Relaxed crystal structures

Ge3Sb4 (R-3m), relaxed in r2SCAN+rVV10:
{"group": "R-3m", "cell": {"a": 4.103, "c": 35.835}, "sites": [["Ge", "3a", 0, 0, 0], ["Ge", "6c", 0, 0, 0.2919], ["Sb", "6c", 0, 0, 0.1429], ["Sb", "6c", 0, 0, 0.4156]]}

Ge3Sb4 (P-43m), relaxed in r2SCAN+rVV10:
{"group": "P-43m", "cell": {"a": 5.879}, "sites": [["Ge", "3c", 0, 0.5, 0.5], ["Sb", "4e", 0.2178, 0.2178, 0.2178]]}

Ge3Sb4 (P-3m1), relaxed in r2SCAN+rVV10:
{"group": "P-3m1", "cell": {"a": 4.148, "c": 129.187}, "sites": [["Ge", "2c", 0, 0, 0.0095], ["Ge", "2d", "1/3", "2/3", 0.0154], ["Ge", "2d", "1/3", "2/3", 0.0344], ["Ge", "2d", "2/3", "1/3", 0.0404], ["Ge", "2d", "2/3", "1/3", 0.0594], ["Ge", "2c", 0, 0, 0.0653], ["Ge", "2c", 0, 0, 0.0843], ["Ge", "2d", "1/3", "2/3", 0.0902], ["Ge", "2d", "1/3", "2/3", 0.1093], ["Ge", "2d", "2/3", "1/3", 0.1152], ["Ge", "2d", "2/3", "1/3", 0.1342], ["Ge", "2c", 0, 0, 0.1401], ["Ge", "2c", 0, 0, 0.1591], ["Ge", "2d", "1/3", "2/3", 0.165], ["Ge", "2d", "1/3", "2/3", 0.1841], ["Sb", "2c", 0, 0, 0.1934], ["Sb", "2d", "2/3", "1/3", 0.2133], ["Sb", "2d", "1/3", "2/3", 0.2255], ["Sb", "2c", 0, 0, 0.2447], ["Sb", "2d", "2/3", "1/3", 0.257], ["Sb", "2d", "1/3", "2/3", 0.276], ["Sb", "2c", 0, 0, 0.2883], ["Sb", "2d", "2/3", "1/3", 0.3071], ["Sb", "2d", "1/3", "2/3", 0.3194], ["Sb", "2c", 0, 0, 0.3382], ["Sb", "2d", "2/3", "1/3", 0.3505], ["Sb", "2d", "1/3", "2/3", 0.3693], ["Sb", "2c", 0, 0, 0.3817], ["Sb", "2d", "2/3", "1/3", 0.4004], ["Sb", "2d", "1/3", "2/3", 0.4128], ["Sb", "2c", 0, 0, 0.4315], ["Sb", "2d", "2/3", "1/3", 0.4439], ["Sb", "2d", "1/3", "2/3", 0.4627], ["Sb", "2c", 0, 0, 0.475], ["Sb", "2d", "2/3", "1/3", 0.4938]]}

Ge3Sb4 (P21/m), relaxed in r2SCAN+rVV10:
{"group": "P2_1/m", "cell": {"a": 7.776, "b": 4.125, "c": 48.922, "beta": 93.07}, "sites": [["Ge", "2e", 0.0048, 0.25, 0.0138], ["Ge", "2e", 0.5046, 0.25, 0.0142], ["Ge", "2e", 0.2623, 0.25, 0.0438], ["Ge", "2e", 0.767, 0.25, 0.0437], ["Ge", "2e", 0.2702, 0.75, 0.0719], ["Ge", "2e", 0.7779, 0.75, 0.0717], ["Ge", "2e", 0.0336, 0.75, 0.1029], ["Ge", "2e", 0.5343, 0.75, 0.1003], ["Ge", "2e", 0.0432, 0.25, 0.1316], ["Ge", "2e", 0.5438, 0.25, 0.1276], ["Ge", "2e", 0.3145, 0.25, 0.159], ["Ge", "2e", 0.7919, 0.25, 0.1596], ["Sb", "2e", 0.3733, 0.75, 0.1927], ["Sb", "2e", 0.7511, 0.75, 0.1933], ["Sb", "2e", 0.081, 0.75, 0.2485], ["Sb", "2e", 0.5758, 0.25, 0.2497], ["Sb", "2e", 0.9186, 0.25, 0.2796], ["Sb", "2e", 0.417, 0.75, 0.2808], ["Sb", "2e", 0.7474, 0.75, 0.3279], ["Sb", "2e", 0.246, 0.25, 0.3281], ["Sb", "2e", 0.5882, 0.25, 0.3589], ["Sb", "2e", 0.0876, 0.75, 0.3591], ["Sb", "2e", 0.4132, 0.75, 0.4063], ["Sb", "2e", 0.9127, 0.25, 0.4063], ["Sb", "2e", 0.255, 0.25, 0.4373], ["Sb", "2e", 0.7548, 0.75, 0.4374], ["Sb", "2e", 0.0789, 0.75, 0.4845], ["Sb", "2e", 0.5788, 0.25, 0.4845]]}

Ge3Sb4 (Pm), relaxed in r2SCAN+rVV10:
{"group": "Pm", "cell": {"a": 7.845, "b": 4.113, "c": 66.37, "beta": 93.35}, "sites": [["Sb", "1b", 0.311, 0.5, 0], ["Sb", "1b", 0.6856, 0.5, 0.0005], ["Ge", "1a", 0.2703, 0, 0.0249], ["Ge", "1a", 0.7465, 0, 0.0254], ["Ge", "1a", 0.0191, 0, 0.0452], ["Ge", "1a", 0.5187, 0, 0.0484], ["Ge", "1b", 0.0297, 0.5, 0.0665], ["Ge", "1b", 0.529, 0.5, 0.0687], ["Ge", "1b", 0.2852, 0.5, 0.0895], ["Ge", "1b", 0.7949, 0.5, 0.0893], ["Ge", "1a", 0.2966, 0, 0.1102], ["Ge", "1a", 0.804, 0, 0.1101], ["Ge", "1a", 0.061, 0, 0.1323], ["Ge", "1a", 0.5612, 0, 0.1315], ["Ge", "1b", 0.0713, 0.5, 0.153], ["Ge", "1b", 0.5714, 0.5, 0.1523], ["Ge", "1b", 0.3334, 0.5, 0.1744], ["Ge", "1b", 0.8308, 0.5, 0.1744], ["Ge", "1a", 0.3433, 0, 0.1952], ["Ge", "1a", 0.8415, 0, 0.1952], ["Ge", "1a", 0.1031, 0, 0.2169], ["Ge", "1a", 0.6033, 0, 0.2171], ["Ge", "1b", 0.1134, 0.5, 0.2377], ["Ge", "1b", 0.6136, 0.5, 0.2378], ["Ge", "1b", 0.3742, 0.5, 0.2595], ["Ge", "1b", 0.8744, 0.5, 0.2595], ["Ge", "1a", 0.3843, 0, 0.2802], ["Ge", "1a", 0.8847, 0, 0.2803], ["Ge", "1a", 0.1457, 0, 0.3021], ["Ge", "1a", 0.645, 0, 0.3021], ["Ge", "1b", 0.1563, 0.5, 0.3228], ["Ge", "1b", 0.6551, 0.5, 0.3228], ["Ge", "1b", 0.4174, 0.5, 0.3446], ["Ge", "1b", 0.9155, 0.5, 0.3444], ["Sb", "1a", 0.3875, 0, 0.3695], ["Sb", "1a", 0.9694, 0, 0.3694], ["Ge", "1a", 0.689, 0, 0.3901], ["Sb", "1a", 0.1443, 0, 0.4205], ["Sb", "1b", 0.6477, 0.5, 0.4156], ["Sb", "1a", 0.4417, 0, 0.4474], ["Sb", "1b", 0.9654, 0.5, 0.4411], ["Sb", "1a", 0.8164, 0, 0.4781], ["Sb", "1b", 0.3232, 0.5, 0.4756], ["Sb", "1a", 0.1294, 0, 0.5022], ["Sb", "1b", 0.6454, 0.5, 0.5004], ["Sb", "1a", 0.4917, 0, 0.5346], ["Sb", "1b", 0.9949, 0.5, 0.5332], ["Sb", "1a", 0.8208, 0, 0.5572], ["Sb", "1b", 0.3238, 0.5, 0.5573], ["Sb", "1a", 0.1581, 0, 0.5913], ["Sb", "1b", 0.6601, 0.5, 0.5908], ["Sb", "1a", 0.4976, 0, 0.6139], ["Sb", "1b", 0.997, 0.5, 0.6142], ["Sb", "1a", 0.82, 0, 0.6484], ["Sb", "1b", 0.3211, 0.5, 0.6483], ["Sb", "1a", 0.1639, 0, 0.6712], ["Sb", "1b", 0.6636, 0.5, 0.6714], ["Sb", "1a", 0.4815, 0, 0.7058], ["Sb", "1b", 0.9818, 0.5, 0.7058], ["Sb", "1a", 0.8268, 0, 0.7288], ["Sb", "1b", 0.3271, 0.5, 0.7288], ["Sb", "1a", 0.1437, 0, 0.7633], ["Sb", "1b", 0.6436, 0.5, 0.7633], ["Sb", "1a", 0.4893, 0, 0.7862], ["Sb", "1b", 0.9894, 0.5, 0.7862], ["Sb", "1a", 0.8069, 0, 0.8209], ["Sb", "1b", 0.307, 0.5, 0.8208], ["Sb", "1a", 0.1521, 0, 0.8437], ["Sb", "1b", 0.6517, 0.5, 0.8437], ["Sb", "1a", 0.4716, 0, 0.8785], ["Sb", "1b", 0.9722, 0.5, 0.8784], ["Sb", "1a", 0.816, 0, 0.9012], ["Sb", "1b", 0.3148, 0.5, 0.9013], ["Sb", "1a", 0.1397, 0, 0.9369], ["Sb", "1b", 0.6418, 0.5, 0.936], ["Sb", "1a", 0.4841, 0, 0.9588], ["Sb", "1b", 0.979, 0.5, 0.9597]]}

Ge3Sb4 (R-3m), relaxed in r2SCAN+rVV10:
{"group": "R-3m", "cell": {"a": 4.184, "c": 78.11}, "sites": [["Ge", "6c", 0, 0, 0.0157], ["Ge", "6c", 0, 0, 0.0781], ["Ge", "6c", 0, 0, 0.1094], ["Sb", "6c", 0, 0, 0.364], ["Sb", "6c", 0, 0, 0.2702], ["Sb", "6c", 0, 0, 0.4578], ["Sb", "6c", 0, 0, 0.1767]]}

Ge3Sb4 (P2/m), no spin, relaxed in r2SCAN+rVV10:
{"group": "P2/m", "cell": {"a": 7.735, "b": 4.114, "c": 25.236, "beta": 92.75}, "sites": [["Ge", "2m", 0.1236, 0, 0.0322], ["Ge", "2m", 0.6351, 0, 0.0257], ["Ge", "2n", 0.1336, 0.5, 0.0876], ["Ge", "2n", 0.6437, 0.5, 0.0791], ["Ge", "2n", 0.4085, 0.5, 0.1386], ["Ge", "2n", 0.8851, 0.5, 0.1434], ["Sb", "2m", 0.4599, 0, 0.2045], ["Sb", "2m", 0.8392, 0, 0.2083], ["Sb", "2n", 0.6597, 0.5, 0.317], ["Sb", "2m", 0.1659, 0, 0.3146], ["Sb", "2m", 0.4992, 0, 0.3775], ["Sb", "2n", 1.0014, 0.5, 0.375], ["Sb", "2n", 0.3297, 0.5, 0.4705], ["Sb", "2m", 0.8321, 0, 0.4694]]}

Ge3Sb4 (R-3m), relaxed in r2SCAN+rVV10:
{"group": "R-3m", "cell": {"a": 4.134, "c": 237.989}, "sites": [["Ge", "6c", 0, 0, 0.0052], ["Ge", "6c", 0, 0, 0.0355], ["Ge", "6c", 0, 0, 0.0458], ["Ge", "6c", 0, 0, 0.3011], ["Ge", "6c", 0, 0, 0.3114], ["Ge", "6c", 0, 0, 0.3417], ["Ge", "6c", 0, 0, 0.3521], ["Ge", "6c", 0, 0, 0.3824], ["Ge", "6c", 0, 0, 0.3927], ["Sb", "6c", 0, 0, 0.0754], ["Sb", "6c", 0, 0, 0.0993], ["Sb", "6c", 0, 0, 0.1187], ["Sb", "6c", 0, 0, 0.1462], ["Sb", "6c", 0, 0, 0.17], ["Sb", "6c", 0, 0, 0.1975], ["Sb", "6c", 0, 0, 0.2213], ["Sb", "6c", 0, 0, 0.2408], ["Sb", "6c", 0, 0, 0.269], ["Sb", "6c", 0, 0, 0.4153], ["Sb", "6c", 0, 0, 0.4624], ["Sb", "6c", 0, 0, 0.4863]]}
